Relaxed structures: WSTe on GeBi2Te4

In the stack, the two sheets are strained by up to about 3% to share a cell.

The stack (Bi8Ge4S7Te23W7), relaxed in r2SCAN+rVV10:
49
Lattice="8.7543 0 0 -4.3771 7.5814 0 0 0 32.1706" pbc="T T F"
Te 0 0 7.026
Te 4.377 0 7.025
Te -2.189 3.791 7.026
Te 2.189 3.79 7.025
Bi 2.189 1.263 8.742
Bi 6.566 1.264 8.742
Bi 0 5.054 8.742
Bi 4.377 5.054 8.742
Te 0 2.527 10.847
Te 4.377 2.527 10.847
Te -2.189 6.318 10.847
Te 2.189 6.317 10.847
Ge 0 0 12.497
Ge 4.376 0 12.499
Ge -2.188 3.79 12.497
Ge 2.189 3.792 12.498
Te 2.191 1.261 14.163
Te 6.565 1.265 14.164
Te 0.001 5.056 14.164
Te 4.375 5.054 14.165
Bi -0.001 2.526 16.251
Bi 4.377 2.526 16.251
Bi -2.187 6.321 16.253
Bi 2.189 6.317 16.254
Te 0.003 0.003 17.986
Te -2.18 3.784 17.974
Te 2.183 3.798 17.978
Te -0.007 7.577 17.982
Te 5.318 0.897 21.784
Te -0.316 1.979 21.773
Te 2.816 3.053 21.791
Te 5.931 4.144 21.795
Te 0.309 5.224 21.774
Te 3.433 6.302 21.779
Te -2.19 7.39 21.775
W 0.309 0.17 23.689
W 3.438 1.25 23.699
W 6.566 2.336 23.699
W 0.934 3.42 23.694
W 4.058 4.504 23.704
W -1.564 5.587 23.696
W 1.56 6.668 23.694
S 5.316 0.89 25.189
S -0.313 1.973 25.184
S 2.807 3.056 25.189
S 5.938 4.143 25.189
S 0.311 5.225 25.185
S 3.435 6.312 25.186
S -2.193 7.389 25.185
